Relaxed structures from a DFT study of N on O's site in amorphous InGaZnO4 of low density (5.24 g/cm³)

They can include metastable forms and reference structures, such as a clean host or a free molecule. Learned potentials proposed many of the starting structures, and made any amorphous part.

A periodic cell (24 Ga, 24 In, 1 N, 95 O and 24 Zn atoms, charge -1), relaxed in HSE06:
168
Lattice="13.1922 0 0 0 13.1922 0 0 0 13.1922" pbc="T T T"
O 11.523 2.631 0.341
O 9.893 6.742 0.408
O 6.182 8.31 0.37
Ga 8.203 0.797 0.496
O 12.36 11.717 0.473
O 2.733 12.635 0.513
In 11.59 0.445 0.634
Zn 12.962 3.905 0.817
O 7.287 5.281 0.947
O 0.533 0.797 1.045
Ga 9.966 3.328 1.076
O 12.856 5.881 1.262
O 8.481 2.356 1.406
O 1.452 9.818 1.512
Zn 7.241 11.326 1.525
In 1.117 11.89 1.648
Zn 6.874 3.407 1.694
O 3.2 4.666 1.719
Zn 4.304 6.327 1.704
O 5.345 12.182 1.715
In 4.131 0.687 1.823
O 8.321 12.883 1.949
O 5.365 2.35 1.992
O 2.628 7.324 2.087
In 10.751 6.4 2.29
Zn 5.909 8.729 2.259
Zn 1.153 2.051 2.387
O 10.3 4.393 2.502
In 1.436 5.66 2.489
Ga 7.398 6.076 2.624
O 4.235 9.643 2.648
O 11.012 0.505 2.666
O 0.489 3.78 2.799
Ga 2.54 9.002 2.804
O 5.718 6.844 2.925
O 7.196 10.001 2.916
Zn 4.105 3.396 3.005
O 8.828 7.129 3.043
O 2.909 1.798 3.059
O 6.998 4.438 3.369
O 0.054 11.78 3.404
O 2.923 12.27 3.358
Ga 9.29 0.273 3.471
In 4.764 11.335 3.702
O 11.795 7.386 3.783
Ga 12.328 0.071 3.905
Zn 8.321 8.845 3.996
O 0.47 1.339 4.185
Zn 10.115 3.839 4.4
O 1.247 6.213 4.473
O 1.82 9.232 4.489
O 5.809 12.952 4.547
O 9.246 1.812 4.57
O 4.03 4.419 4.582
O 9.051 12.011 4.593
Zn 11.47 8.945 4.715
In 2.368 0.451 4.789
Zn 5.086 6.02 4.751
O 11.856 4.713 4.944
In 0.147 3.293 4.95
Ga 12.679 6.311 5.022
Zn 0.759 10.809 4.971
Ga 7.263 4.08 5.113
O 4.287 7.661 5.389
O 9.732 9.421 5.368
O 8.926 4.786 5.495
O 7.345 8.147 5.539
O 5.56 10.444 5.478
In 7.224 11.71 5.532
O 11.522 13.067 5.472
Zn 5.514 1.326 5.587
In 2.271 7.589 5.674
Zn 10.557 11.421 5.825
O 3.62 1.653 5.867
O 12.311 10.161 5.86
Ga 5.669 8.694 6.003
Ga 3.411 3.505 6.053
O 6.404 5.491 6.066
O 1.546 12.2 6.116
Ga 8.347 1.644 6.244
N 6.774 2.642 6.169
O 1.64 3.91 6.228
Zn 8.126 6.438 6.173
O 13.138 7.301 6.545
O 12.554 2.559 6.773
O 7.69 0.025 6.882
Ga 9.214 9.039 7.121
In 11.419 0.98 7.192
O 7.959 10.427 7.44
O 9.631 2.152 7.521
O 4.34 3.954 7.535
Zn 6.264 4.102 7.559
Zn 12.421 9.081 7.552
O 8.993 7.29 7.683
O 2.497 7.184 7.753
O 10.444 12.361 7.762
Zn 0.646 3.409 7.878
O 5.551 8.657 7.881
Ga 1.245 12.133 7.897
Ga 0.792 6.637 8.114
O 10.625 9.58 8.251
Zn 8.526 12.304 8.319
O 13.086 0.132 8.532
O 0.35 10.599 8.568
Ga 6.814 9.691 8.736
O 7.777 4.479 8.769
O 2.763 12.53 8.832
Ga 9.24 3.358 8.859
O 0.222 5.123 8.902
In 4.184 7.672 9.115
O 1.868 2.807 9.238
O 13.056 7.85 9.182
In 11.658 11.508 9.18
In 3.737 3.918 9.462
O 4.867 5.754 9.538
In 8.757 6.324 9.516
O 10.322 4.78 9.554
O 3.064 9.42 9.65
O 6.034 11.079 9.597
Zn 2.763 1.079 9.694
In 4.018 11.263 9.836
Zn 11.88 6.191 9.937
O 7.957 8.834 9.883
O 4.439 2 9.964
Zn 9.906 9.244 10.127
In 1.052 9.215 10.184
O 8.509 12.544 10.207
Ga 12.985 0.912 10.258
O 9.553 2.277 10.373
O 12.496 2.649 10.415
O 11.47 13.122 10.641
O 10.39 7.315 10.651
In 0.858 3.993 10.835
O 11.495 10.257 10.781
Ga 9.713 0.521 10.906
O 5.4 8.068 10.943
O 2.728 4.755 11.095
O 1.365 0.654 11.156
Zn 6.82 12.202 11.186
In 10.932 3.646 11.316
In 5.695 5.716 11.422
O 7.714 6.261 11.386
O 4.633 12.539 11.387
O 12.484 5.251 11.624
In 5.245 1.698 11.787
In 7.256 9.061 11.916
O 0.898 10.451 11.86
O 1.422 7.805 11.959
O 5.322 3.795 12.133
O 9.237 9.377 12.25
O 6.918 0.718 12.402
Ga 10.409 8.034 12.423
Ga 12.282 10.396 12.423
Ga 4.612 8.114 12.608
O 9.504 4.163 12.678
O 6.65 10.948 12.745
O 9.782 0.484 12.759
Zn 13.133 6.844 12.759
O 3.597 9.614 12.776
Ga 1.833 1.125 12.861
O 1.262 3.159 12.896
In 3.341 4.024 12.945
Ga 8.544 5.678 12.911
O 4.313 6.336 12.932
O 12.04 8.604 13.003
Ga 1.789 9.261 12.998
O 3.563 1.827 13.088
In 4.516 11.444 13.155

A periodic cell (24 Ga, 24 In, 96 O and 24 Zn atoms), relaxed in r2SCAN:
168
Lattice="13.1922 0 0 0 13.1922 0 0 0 13.1922" pbc="T T T"
O 11.524 2.658 0.317
O 9.857 6.778 0.44
O 6.184 8.233 0.367
Ga 8.205 0.779 0.494
O 12.349 11.727 0.481
O 2.737 12.619 0.492
In 11.594 0.471 0.6
Zn 12.963 3.922 0.78
O 0.54 0.818 1.033
O 7.292 5.219 1.019
Ga 9.962 3.321 1.088
O 12.823 5.896 1.253
O 8.508 2.307 1.467
O 1.445 9.802 1.52
Zn 7.248 11.292 1.491
In 1.105 11.884 1.617
O 3.212 4.642 1.729
Zn 4.332 6.286 1.718
O 5.378 12.159 1.689
In 4.118 0.649 1.843
Zn 6.91 3.351 1.799
O 8.349 12.828 1.92
O 5.385 2.309 2.017
O 2.653 7.313 2.056
Zn 5.928 8.693 2.246
In 10.793 6.394 2.289
Zn 1.148 2.075 2.372
O 10.256 4.395 2.523
In 1.436 5.662 2.463
O 11.019 0.532 2.646
O 4.252 9.613 2.612
Ga 7.423 6.034 2.684
O 0.46 3.795 2.771
Ga 2.549 8.989 2.797
O 5.734 6.817 2.942
O 7.188 9.993 2.926
Zn 4.119 3.378 2.995
O 2.897 1.816 3.068
O 8.856 7.081 3.12
O 2.995 12.295 3.334
Ga 9.294 0.275 3.424
O 0.084 11.815 3.409
O 7.015 4.406 3.471
In 4.816 11.297 3.672
O 11.834 7.441 3.762
Ga 12.329 0.102 3.894
Zn 8.324 8.823 3.983
O 0.464 1.375 4.178
Zn 10.066 3.873 4.412
O 9.239 1.814 4.541
O 1.259 6.172 4.47
O 1.815 9.237 4.476
O 5.942 12.902 4.454
O 4.134 4.356 4.605
O 9.107 12.037 4.596
Zn 5.064 6.023 4.721
Zn 11.458 8.975 4.702
In 2.346 0.453 4.77
In 0.125 3.338 4.932
O 11.818 4.77 4.913
Ga 12.686 6.348 5.006
Zn 0.75 10.805 4.957
Ga 7.196 4.094 5.24
O 9.713 9.44 5.349
O 4.269 7.645 5.373
Zn 5.484 1.161 5.535
O 7.325 8.093 5.492
O 5.559 10.425 5.492
In 7.286 11.623 5.503
O 11.56 13.105 5.484
O 8.891 4.686 5.646
In 2.247 7.591 5.679
Zn 10.598 11.46 5.822
O 3.672 1.598 5.875
O 12.295 10.185 5.862
O 6.793 2.494 5.985
Ga 5.664 8.665 5.986
Ga 3.456 3.455 6.059
O 6.375 5.524 6.12
Zn 8.191 6.447 6.137
O 1.542 12.195 6.095
Ga 8.39 1.563 6.186
O 1.677 3.839 6.219
O 0.003 7.333 6.529
O 12.488 2.65 6.769
O 7.612 0.028 6.854
Ga 9.258 9.064 7.118
In 11.406 1.029 7.204
O 7.959 10.423 7.432
O 9.547 2.187 7.504
O 4.415 3.859 7.541
Zn 12.438 9.091 7.546
O 9.066 7.304 7.63
O 10.397 12.404 7.739
O 2.525 7.126 7.761
Zn 0.651 3.386 7.866
Zn 6.049 4.835 7.9
O 5.57 8.582 7.868
Ga 1.233 12.128 7.876
Ga 0.802 6.63 8.125
O 10.64 9.619 8.267
Zn 8.483 12.328 8.304
O 13.077 0.146 8.514
O 0.335 10.599 8.541
Ga 6.825 9.634 8.717
Ga 9.195 3.434 8.833
O 7.76 4.623 8.8
O 2.751 12.494 8.826
O 0.218 5.108 8.888
In 4.149 7.665 9.117
O 1.845 2.759 9.233
O 13.039 7.844 9.165
In 11.635 11.533 9.157
O 4.981 5.703 9.409
In 3.739 3.808 9.461
O 10.312 4.818 9.546
In 8.776 6.436 9.538
O 3.032 9.407 9.64
O 6.048 10.978 9.648
Zn 2.717 1.019 9.705
O 7.975 8.721 9.837
In 4.017 11.237 9.843
Zn 11.877 6.192 9.922
O 4.41 1.89 9.953
Zn 9.938 9.274 10.147
Ga 12.964 0.928 10.249
In 0.999 9.241 10.193
O 8.494 12.534 10.191
O 9.503 2.314 10.334
O 12.475 2.666 10.394
O 11.436 13.143 10.617
O 10.428 7.342 10.662
In 0.855 4.016 10.813
O 11.584 10.24 10.758
Ga 9.675 0.557 10.874
O 5.356 7.963 10.937
O 2.756 4.792 11.02
O 1.334 0.628 11.162
Zn 6.838 12.147 11.203
In 10.903 3.657 11.311
In 5.721 5.689 11.383
O 4.654 12.513 11.393
O 7.718 6.339 11.453
O 12.47 5.263 11.623
In 5.23 1.626 11.786
O 1.406 7.783 11.946
In 7.261 8.976 11.898
O 0.926 10.463 11.898
O 5.307 3.759 12.022
O 9.249 9.401 12.179
O 6.928 0.673 12.399
Ga 10.411 8.044 12.44
Ga 12.299 10.405 12.434
Ga 4.591 8.045 12.626
O 9.777 0.523 12.729
O 9.472 4.161 12.695
Zn 13.109 6.846 12.743
O 6.657 10.876 12.739
O 3.598 9.559 12.767
Ga 1.839 1.126 12.852
O 1.27 3.199 12.861
In 3.352 4.049 12.914
O 4.317 6.254 12.937
Ga 8.521 5.68 12.966
O 12.04 8.616 13.03
Ga 1.785 9.225 13.009
O 3.559 1.836 13.103
In 4.514 11.395 13.159
